Relaxed surfaces of TiRa4O6 (C2/m)

Miller indices refer to the conventional cell with roughly a = 5.8 Å, b = 5.8 Å, c = 25.1 Å, beta = 90.0°. A slab's termination, or an adsorbate's site, needn't be the most stable one. Unless it was free, the lattice is the bulk crystal's, which may come from another functional.

A (001) slab (12 O, 8 Ra and 2 Ti atoms), relaxed in r2SCAN with the first 14 atoms held:
22
Lattice="4.0885 0 0 -0.0147 4.0885 0 0 0 38.212" pbc="T T F"
O 3.12 0.965 13.699
Ra 1.007 3.07 13.674
O 1.111 0.985 15.665
Ti 2.994 1.09 15.665
O 3.093 2.973 15.665
O 3.121 0.964 17.62
Ra 1.005 3.072 17.653
Ra 3.071 1.014 20.559
O 0.955 3.122 20.592
O 0.984 1.112 22.547
Ti 1.082 2.995 22.548
O 2.965 3.101 22.547
Ra 3.069 1.016 24.538
O 0.957 3.12 24.514
Ra 0.99 3.087 7.96
O 3.069 1.016 8.166
O 0.995 3.082 10.611
Ra 3.043 1.042 10.774
Ra 1.033 3.044 27.438
O 3.081 1.004 27.601
O 1.007 3.07 30.046
Ra 3.086 0.999 30.252

A (021) slab (48 O, 32 Ra and 8 Ti atoms), relaxed in r2SCAN with the first 32 atoms held:
88
Lattice="5.7924 0 0 -2.8981 25.3078 0 0 0 28.2276" pbc="T T F"
O -1.528 18.619 11.997
Ra 1.453 18.595 11.994
Ti -1.351 20.573 12.221
O -1.53 22.515 12.444
Ra 1.456 22.548 12.448
Ra 1.438 0.127 12.779
O 4.425 0.16 12.783
Ti 4.246 2.103 13.006
Ra 1.441 4.08 13.233
O 4.423 4.056 13.23
Ra 4.344 6.935 13.561
O 1.441 6.999 13.568
O -0.092 20.413 13.616
O 2.804 20.404 13.694
O 4.346 9.706 13.879
Ra 1.449 9.757 13.885
O 1.445 12.641 14.216
Ra 4.342 12.589 14.21
O 2.987 1.942 14.401
O 0.09 1.933 14.479
O -1.443 15.348 14.526
Ra 1.447 15.411 14.534
Ra -1.443 18.266 14.861
O 1.368 18.29 14.864
Ti 1.545 20.243 15.088
Ra -1.44 22.219 15.315
O 1.366 22.186 15.311
Ra 1.436 25.106 15.646
O -1.37 25.139 15.65
Ti 1.35 1.774 15.873
O 1.526 3.727 16.097
Ra 4.337 3.751 16.1
O 3.364 21.141 8.253
O 1.221 19.38 8.849
O -0.241 2.62 9
Ra -1.297 19.01 9.104
Ti 1.893 21.017 9.298
O 1.368 22.836 9.492
Ra -1.304 23.027 9.613
O 1.619 0.663 9.837
Ra 4.308 0.46 9.863
Ti 1.118 2.476 10.15
O 1.59 4.341 10.314
Ra 4.279 4.486 10.383
Ra 1.413 7.286 10.781
O -0.178 20.762 10.813
O 2.81 20.703 10.867
O 4.498 7.367 10.986
Ra 4.33 10.074 11.098
O 1.536 9.977 11.26
Ra 1.436 12.896 11.418
O 0.088 2.265 11.648
O 3.068 2.286 11.572
O -1.38 12.941 11.587
Ra -1.468 15.659 11.83
O 1.548 15.538 11.96
Ra 1.442 6.593 16.429
O -0.077 20.088 16.433
O 2.736 20.091 16.491
O 4.355 6.569 16.628
Ra 4.337 9.398 16.753
O 1.462 9.385 16.946
Ra 1.433 12.258 17.101
O 2.973 1.613 17.219
O 4.319 12.217 17.221
O 0.164 1.603 17.284
Ra -1.438 15.099 17.659
Ra 1.533 17.91 17.729
O 1.465 15.04 17.808
O -1.597 18.112 17.856
Ti -1.074 19.929 17.968
O -1.591 21.747 18.235
Ra 1.527 21.962 18.208
Ra -1.521 24.73 18.529
O 1.591 24.9 18.587
Ti 3.982 1.439 18.741
O 4.49 3.243 19.039
Ra 1.367 3.484 18.991
O 1.554 6.327 19.042
O 0.306 19.813 19.099
Ra 4.308 6.27 19.281
O 4.454 8.908 19.364
Ra 1.421 9.018 19.584
O 1.483 11.909 19.757
O 2.618 1.291 19.88
Ra 4.311 11.729 19.916
O -1.211 14.258 20.033
Ra 1.382 14.423 20.367

A (310) slab (72 O, 48 Ra and 12 Ti atoms), relaxed in r2SCAN with the first 44 atoms held:
132
Lattice="9.129 0 0 -0.0006 25.1427 0 0 0 26.1772" pbc="T T F"
O 5.07 3.441 11.642
Ti 0.47 21.702 11.622
Ra 0.436 1.453 11.725
Ra 0.437 5.432 11.722
O 0.438 8.37 11.721
Ra 0.44 11.147 11.714
O 0.439 14.049 11.718
Ra 0.439 16.838 11.715
O 0.414 19.736 11.79
O 5.012 21.703 11.814
O 0.414 23.657 11.792
O 7.732 3.441 12.532
O 3.202 1.487 12.554
O 3.201 5.408 12.556
Ra 3.176 8.306 12.631
O 3.177 11.095 12.629
Ra 3.176 13.997 12.632
O 3.178 16.774 12.625
Ra 3.178 19.712 12.624
Ra 3.179 23.691 12.621
Ti 3.145 3.442 12.724
O 7.674 21.703 12.704
O 1.414 3.441 13.473
Ra 5.913 11.147 13.545
O 5.912 14.049 13.549
Ra 5.913 16.838 13.547
Ti 5.944 21.702 13.453
Ra 5.91 1.453 13.556
Ra 5.911 5.433 13.553
O 5.911 8.37 13.552
O 5.888 19.736 13.621
O 1.357 21.703 13.645
O 5.887 23.657 13.623
O 8.675 1.487 14.386
O 4.077 3.441 14.364
O 8.675 5.408 14.387
Ra 8.65 8.306 14.462
O 8.65 11.095 14.46
Ra 8.649 13.997 14.463
O 8.651 16.774 14.456
Ra 8.651 19.712 14.456
O 4.019 21.703 14.535
Ra 8.652 23.691 14.453
Ti 8.619 3.442 14.555
O 8.383 20.669 7.37
Ra 8.025 16.575 8.024
Ra 8.007 11.037 8.096
O 7.989 23.716 8.068
Ra 7.756 1.411 8.19
O 2.964 3.456 8.173
Ra 7.772 5.551 8.201
O 3.032 21.712 8.226
Ti 7.639 21.944 8.314
O 8.104 14.085 8.377
O 8.045 8.343 8.472
Ra 1.386 19.771 8.848
O 1.131 1.504 8.927
O 1.134 5.407 8.925
Ra 1.512 23.795 8.914
O 6.034 3.449 8.991
O 5.933 21.651 9.005
Ti 1.474 3.449 9.112
Ra 1.421 8.211 9.072
O 1.266 11.106 9.149
Ra 1.468 13.935 9.057
O 1.243 16.779 9.134
Ti 4.083 21.696 9.642
Ra 4.118 1.558 9.785
O 8.596 3.457 9.773
Ra 4.117 5.338 9.805
Ra 4.001 16.869 9.949
O 8.609 21.677 9.917
Ra 4.026 11.11 9.962
O 4.01 19.731 9.993
O 4.04 23.618 9.993
O 3.975 8.48 10.234
O 3.997 14.103 10.211
O 6.826 16.849 10.283
O 6.812 11.169 10.38
O 6.85 1.379 10.661
Ti 6.817 3.454 10.736
O 6.84 5.519 10.667
Ra 6.781 13.977 10.678
O 2.252 3.449 10.785
Ra 6.776 8.32 10.775
Ra 6.724 19.704 10.823
O 2.125 21.7 10.823
Ra 6.714 23.746 10.886
Ra 2.375 1.398 15.291
O 6.964 3.444 15.354
Ra 2.365 5.44 15.355
Ra 2.313 16.825 15.402
Ti 2.272 21.69 15.441
O 6.836 21.695 15.392
Ra 2.308 11.168 15.499
O 2.249 19.625 15.511
O 2.239 23.765 15.516
O 2.277 13.975 15.797
O 2.263 8.295 15.894
O 5.114 16.664 15.944
O 5.091 11.041 15.966
O 5.049 1.526 16.185
O 5.079 5.413 16.184
Ra 5.088 8.275 16.228
Ra 5.062 14.034 16.215
O 0.48 3.467 16.261
Ra 4.972 19.806 16.372
O 0.493 21.687 16.404
Ra 4.971 23.586 16.392
Ti 5.006 3.448 16.536
O 7.846 8.365 17.043
O 7.823 14.038 17.028
Ra 7.621 11.209 17.12
Ra 7.668 16.933 17.105
Ti 7.615 21.695 17.065
O 3.156 3.493 17.173
O 3.054 21.695 17.186
Ra 7.577 1.349 17.263
Ra 7.703 5.373 17.329
O 7.955 19.737 17.252
O 7.958 23.641 17.251
O 1.044 16.801 17.706
O 0.985 11.059 17.8
Ti 1.45 3.2 17.863
O 6.057 3.432 17.951
Ra 1.316 19.593 17.977
O 6.125 21.688 18.004
Ra 1.333 23.733 17.988
O 1.099 1.428 18.109
Ra 1.082 14.107 18.081
Ra 1.063 8.569 18.154
O 0.706 4.475 18.808

A (010) slab (48 O, 32 Ra and 8 Ti atoms), relaxed in r2SCAN with the first 40 atoms held:
88
Lattice="5.7924 0 0 -0.0019 25.1427 0 0 0 27.3846" pbc="T T F"
O 1.529 1.486 12.249
Ra 4.334 1.453 12.249
Ti 1.35 3.441 12.249
O 1.526 5.407 12.249
Ra 4.337 5.432 12.249
Ra 1.448 8.306 12.249
O 4.338 8.369 12.249
O 1.45 11.094 12.249
Ra 4.345 11.146 12.249
Ra 1.446 13.997 12.249
O 4.341 14.049 12.249
O 1.453 16.773 12.249
Ra 4.343 16.837 12.249
Ra 1.453 19.711 12.249
O 4.264 19.735 12.249
Ti 4.441 21.701 12.249
Ra 1.456 23.69 12.249
O 4.262 23.657 12.249
O 0.09 3.441 13.653
O 2.987 3.441 13.732
O 2.804 21.702 13.732
O 5.7 21.702 13.653
Ra 1.438 1.453 15.135
O 4.425 1.486 15.135
Ti 4.246 3.441 15.135
Ra 1.441 5.432 15.135
O 4.423 5.407 15.135
Ra 4.344 8.306 15.135
O 1.441 8.369 15.135
Ra 1.449 11.146 15.135
O 4.346 11.094 15.135
O 1.445 14.049 15.135
Ra 4.342 13.997 15.135
Ra 1.447 16.837 15.135
O 4.349 16.773 15.135
O 1.368 19.735 15.135
Ra 4.35 19.711 15.135
Ti 1.545 21.701 15.135
O 1.366 23.657 15.135
Ra 4.352 23.69 15.135
O 2.613 3.454 8.226
O 3.178 21.689 8.226
Ra 1.378 1.411 9.339
O 4.491 1.613 9.288
O 4.477 5.31 9.299
O 1.313 19.833 9.299
O 1.299 23.53 9.288
Ra 4.412 23.731 9.339
Ti 3.987 3.457 9.367
Ra 1.367 5.506 9.363
Ra 4.3 8.36 9.436
Ra 1.438 11.145 9.439
Ra 4.352 13.997 9.439
Ra 1.491 16.783 9.436
Ra 4.424 19.637 9.363
Ti 1.803 21.686 9.367
O 1.582 8.444 9.604
O 4.37 11.054 9.578
O 1.42 14.089 9.578
O 4.209 16.699 9.604
O 0.17 3.445 10.812
O 5.62 21.698 10.812
O 2.98 3.441 10.895
O 2.811 21.701 10.895
O 0.084 3.441 16.49
O 5.707 21.701 16.49
O 3.067 3.445 16.572
O 2.724 21.698 16.572
O 4.478 8.444 17.781
O 1.474 11.054 17.807
O 4.317 14.089 17.807
O 1.312 16.699 17.781
Ra 1.404 8.36 17.949
Ra 4.335 11.145 17.946
Ra 1.456 13.997 17.946
Ra 4.387 16.783 17.949
Ra 4.275 1.411 18.046
Ti 1.091 3.457 18.018
Ra 4.263 5.506 18.022
Ra 1.528 19.637 18.022
Ti 4.7 21.686 18.018
Ra 1.516 23.731 18.046
O 1.595 1.613 18.097
O 1.581 5.31 18.086
O 4.209 19.833 18.086
O 4.196 23.53 18.097
O 5.509 3.454 19.158
O 0.282 21.689 19.158

A (130) slab (72 O, 48 Ra and 12 Ti atoms), relaxed in r2SCAN with the first 44 atoms held:
132
Lattice="9.1553 0 0 -0.0018 25.1427 0 0 0 26.0238" pbc="T T F"
Ti 5.868 3.442 11.612
Ra 5.961 8.306 11.643
O 5.963 11.094 11.643
Ra 5.959 13.997 11.642
O 5.966 16.773 11.644
Ra 5.967 19.711 11.645
Ra 5.969 23.69 11.646
O 6.038 1.486 11.668
O 1.457 3.441 11.708
O 6.036 5.408 11.667
O 1.284 21.702 11.651
O 4.231 3.441 12.547
O 8.634 19.735 12.531
O 4.058 21.702 12.49
O 8.632 23.657 12.53
Ra 8.701 1.453 12.552
Ra 8.704 5.432 12.553
O 8.704 8.37 12.554
Ra 8.711 11.146 12.556
O 8.707 14.049 12.555
Ra 8.709 16.837 12.555
Ti 8.802 21.701 12.586
Ti 2.21 3.441 13.437
O 2.38 1.486 13.494
O 6.955 3.441 13.534
O 2.378 5.407 13.493
Ra 2.303 8.306 13.468
O 2.305 11.094 13.469
Ra 2.301 13.997 13.468
O 2.308 16.773 13.47
Ra 2.309 19.711 13.47
O 6.781 21.702 13.477
Ra 2.311 23.69 13.471
O 0.399 21.702 14.315
Ra 5.043 1.453 14.378
O 0.573 3.441 14.373
Ra 5.045 5.432 14.379
O 5.046 8.369 14.379
Ra 5.053 11.146 14.382
O 5.049 14.049 14.38
Ra 5.051 16.837 14.381
O 4.976 19.735 14.356
Ti 5.144 21.701 14.412
O 4.974 23.657 14.356
O 4.709 4.512 7.333
Ra 4.417 8.597 7.949
O 4.343 1.41 7.993
Ra 4.39 14.077 8.025
Ra 4.132 19.562 8.103
O 8.52 21.691 8.119
Ra 4.118 23.791 8.092
Ti 3.99 3.199 8.249
O 8.565 3.435 8.153
O 4.493 11.122 8.297
O 4.421 16.869 8.396
Ra 6.887 5.347 8.828
O 6.608 19.777 8.81
O 6.594 23.59 8.815
Ra 7.007 1.4 8.903
O 2.313 3.477 8.968
Ra 6.997 11.206 8.995
Ra 6.933 16.915 9.002
O 2.376 21.699 8.954
Ti 7.01 21.694 9.011
O 6.754 8.422 9.072
O 6.777 14.078 9.074
Ti 0.369 3.441 9.63
Ra 0.499 19.798 9.738
O 4.94 21.684 9.748
Ra 0.489 23.616 9.712
O 5.021 3.439 9.83
O 0.427 1.473 9.921
O 0.412 5.469 9.927
Ra 0.369 8.248 9.864
Ra 0.402 14.033 9.889
O 0.376 11.119 10.14
O 3.196 8.337 10.193
O 0.35 16.708 10.154
O 3.191 13.994 10.299
Ra 3.157 11.165 10.605
O 3.183 19.646 10.599
Ti 3.283 21.697 10.627
O 3.194 23.73 10.599
O 7.759 3.446 10.723
Ra 3.085 5.435 10.716
Ra 3.155 16.817 10.707
O 7.732 21.695 10.714
Ra 3.07 1.411 10.8
Ra 7.942 23.732 15.224
O 3.28 3.447 15.31
Ra 7.857 8.325 15.317
Ra 7.927 19.708 15.308
O 3.254 21.696 15.301
O 7.818 1.413 15.425
Ti 7.729 3.446 15.397
O 7.829 5.497 15.424
Ra 7.856 13.978 15.419
O 7.821 11.149 15.725
O 7.816 16.806 15.831
O 1.506 8.434 15.87
O 1.481 14.024 15.883
Ra 1.455 11.11 16.135
O 1.445 19.674 16.096
O 1.429 23.669 16.103
Ra 1.487 16.895 16.16
O 5.991 21.703 16.193
Ra 1.368 1.527 16.312
O 6.072 3.459 16.275
Ra 1.357 5.344 16.285
Ti 1.488 21.701 16.394
O 4.235 11.065 16.95
Ti 4.002 3.449 17.013
Ra 4.08 8.227 17.022
Ra 4.016 13.937 17.029
O 4.258 16.721 16.952
O 8.637 3.444 17.07
O 8.699 21.666 17.056
Ra 4.006 23.742 17.121
O 4.419 1.553 17.209
O 4.404 5.366 17.213
Ra 4.126 19.796 17.196
O 6.592 8.274 17.628
O 6.519 14.02 17.727
Ti 7.022 21.943 17.775
Ra 6.894 1.352 17.932
O 2.492 3.452 17.904
Ra 6.88 5.581 17.921
O 2.447 21.707 17.871
Ra 6.622 11.066 17.999
O 6.669 23.733 18.03
Ra 6.595 16.546 18.075
O 6.303 20.63 18.691

A (100) slab (48 O, 32 Ra and 8 Ti atoms), relaxed in r2SCAN with the first 40 atoms held:
88
Lattice="5.7716 0 0 0 25.1427 0 0 0 27.3237" pbc="T T F"
O 0 1.487 12.133
O 0 5.408 12.135
Ti 2.886 21.702 12.115
Ra 2.886 1.453 12.224
Ra 2.886 5.432 12.22
Ra 0 8.306 12.214
O 2.886 8.37 12.22
O 0 11.095 12.211
Ra 2.886 11.147 12.212
Ra 0 13.997 12.215
O 2.886 14.049 12.216
O 0 16.774 12.208
Ra 2.886 16.838 12.214
Ra 0 19.711 12.207
Ra 0 23.69 12.204
Ti 0 3.442 12.312
O 2.886 19.736 12.293
O 2.886 23.657 12.294
O 1.404 3.441 13.571
O 4.368 3.441 13.571
O 1.404 21.703 13.752
O 4.368 21.703 13.752
O 2.886 1.487 15.029
O 2.886 5.408 15.031
Ti 0 21.702 15.012
Ra 0 1.454 15.12
Ra 0 5.433 15.117
Ra 2.886 8.307 15.11
O 0 8.37 15.116
Ra 0 11.147 15.108
O 2.886 11.095 15.108
O 0 14.049 15.112
Ra 2.886 13.997 15.111
Ra 0 16.838 15.11
O 2.886 16.774 15.104
Ra 2.886 19.712 15.103
Ra 2.886 23.691 15.1
Ti 2.886 3.442 15.208
O 0 19.736 15.189
O 0 23.657 15.19
O 1.413 21.677 8.125
O 4.358 21.677 8.125
O 2.886 1.857 8.677
O 2.886 5.146 8.773
Ra 2.886 19.76 9.126
Ra 2.886 23.543 9.078
Ra 0 1.231 9.232
Ti 0 21.608 9.177
Ra 0 5.512 9.277
Ra 2.886 8.374 9.396
Ra 0 11.188 9.403
Ra 2.886 14.036 9.39
Ra 0 16.932 9.427
Ti 2.886 3.46 9.495
O 2.886 10.905 9.528
O 0 19.616 9.511
O 0 23.897 9.528
O 0 8.107 9.559
O 0 13.81 9.557
O 2.886 16.595 9.57
O 1.428 3.448 10.597
O 4.343 3.448 10.597
O 1.485 21.702 10.917
O 4.287 21.702 10.917
O 1.485 3.442 16.406
O 4.287 3.442 16.406
O 1.428 21.696 16.726
O 4.343 21.696 16.726
O 0 1.247 17.795
O 0 5.528 17.813
O 2.886 8.549 17.754
O 0 11.334 17.766
O 2.886 14.239 17.795
O 0 17.037 17.764
Ti 2.886 21.684 17.829
Ra 0 8.212 17.897
Ra 2.886 11.108 17.934
Ra 0 13.956 17.921
Ra 2.886 16.77 17.928
Ra 0 19.632 18.047
Ti 0 3.536 18.147
Ra 0 23.913 18.091
Ra 2.886 1.601 18.245
Ra 2.886 5.384 18.197
O 2.886 19.998 18.551
O 2.886 23.287 18.647
O 1.413 3.467 19.199
O 4.358 3.467 19.199

A (310) slab (72 O, 48 Ra and 12 Ti atoms), relaxed in r2SCAN with the first 66 atoms held:
132
Lattice="9.129 0 0 -0.0006 25.1427 0 0 0 27.6252" pbc="T T F"
Ti 0.47 21.702 11.431
Ra 0.436 1.453 11.533
O 5.07 3.441 11.45
Ra 0.437 5.432 11.53
O 0.438 8.37 11.529
Ra 0.44 11.147 11.522
O 0.439 14.049 11.526
Ra 0.439 16.838 11.524
O 0.414 19.736 11.598
O 5.012 21.703 11.622
O 0.414 23.657 11.6
O 7.732 3.441 12.341
O 3.202 1.487 12.363
O 3.201 5.408 12.365
Ra 3.176 8.306 12.439
O 3.177 11.095 12.437
Ra 3.176 13.997 12.441
O 3.178 16.774 12.434
Ra 3.178 19.712 12.433
Ra 3.179 23.691 12.43
Ti 3.145 3.442 12.532
O 7.674 21.703 12.513
O 1.414 3.441 13.281
Ti 5.944 21.702 13.262
Ra 5.91 1.453 13.364
Ra 5.911 5.433 13.361
O 5.911 8.37 13.361
Ra 5.913 11.147 13.353
O 5.912 14.049 13.357
Ra 5.913 16.838 13.355
O 5.888 19.736 13.43
O 5.887 23.657 13.431
O 1.357 21.703 13.453
O 8.675 1.487 14.194
O 4.077 3.441 14.172
O 8.675 5.408 14.196
Ra 8.65 8.306 14.27
O 8.65 11.095 14.268
Ra 8.649 13.997 14.272
O 8.651 16.774 14.265
Ra 8.651 19.712 14.264
O 4.019 21.703 14.344
Ra 8.652 23.691 14.261
Ti 8.619 3.442 14.364
O 6.888 3.441 15.112
Ti 2.288 21.702 15.093
Ra 2.254 1.454 15.195
Ra 2.255 5.433 15.192
O 2.255 8.37 15.192
Ra 2.258 11.147 15.184
O 2.256 14.049 15.188
Ra 2.257 16.838 15.186
O 2.232 19.736 15.261
O 6.83 21.703 15.284
O 2.231 23.657 15.262
O 5.02 1.487 16.025
O 0.421 3.442 16.003
O 5.019 5.408 16.027
Ra 4.994 8.307 16.101
O 4.995 11.095 16.099
Ra 4.993 13.998 16.103
O 4.996 16.774 16.096
Ra 4.996 19.712 16.095
Ra 4.997 23.691 16.092
Ti 4.963 3.442 16.195
O 0.363 21.703 16.175
O 2.871 21.689 8.074
O 1.96 4.731 8.161
O 1.676 1.563 8.62
Ra 1.455 23.7 8.782
Ra 1.528 8.49 8.897
Ra 1.572 14.07 8.944
Ra 1.461 19.661 8.859
O 5.736 21.71 8.931
Ti 1.282 3.31 8.991
O 1.693 10.927 9.169
O 1.69 16.61 9.207
Ti 4.044 21.693 9.468
O 8.724 3.506 9.738
Ra 4.081 5.431 9.709
Ra 4.131 1.355 9.766
Ra 4.204 11.179 9.768
Ra 4.177 16.9 9.775
O 3.935 19.69 9.805
O 8.766 21.696 9.772
O 3.909 23.74 9.814
O 3.874 8.242 9.863
O 3.983 13.95 9.867
O 6.762 1.607 10.367
O 6.722 5.344 10.413
Ra 6.774 23.583 10.426
Ra 6.771 19.819 10.477
O 2.3 3.455 10.559
Ti 6.912 3.454 10.734
Ra 6.783 14.033 10.742
Ra 6.766 8.297 10.752
O 2.194 21.698 10.754
O 6.741 10.913 10.859
O 6.732 16.611 10.875
O 7.83 8.534 16.75
O 7.821 14.231 16.766
O 3.24 3.446 16.871
Ra 7.78 11.111 16.883
Ra 7.796 16.847 16.873
Ti 7.65 21.69 16.891
Ra 7.791 5.325 17.149
O 3.133 21.689 17.066
Ra 7.788 1.561 17.199
O 7.84 19.8 17.212
O 7.801 23.537 17.258
O 1.524 1.405 17.811
O 1.499 5.454 17.82
O 1.45 11.194 17.758
O 1.559 16.902 17.762
O 5.796 3.448 17.853
Ra 1.256 8.244 17.85
Ra 1.229 13.965 17.858
Ra 1.352 19.713 17.916
O 5.838 21.638 17.887
Ra 1.302 23.789 17.86
Ti 1.389 3.451 18.157
O 3.743 8.534 18.419
O 3.74 14.217 18.456
Ti 4.152 21.835 18.634
O 8.826 3.435 18.695
Ra 3.861 11.074 18.681
Ra 3.906 16.654 18.728
Ra 3.978 1.444 18.844
Ra 3.973 5.483 18.766
O 3.757 23.581 19.006
O 3.474 20.413 19.464
O 2.562 3.455 19.551
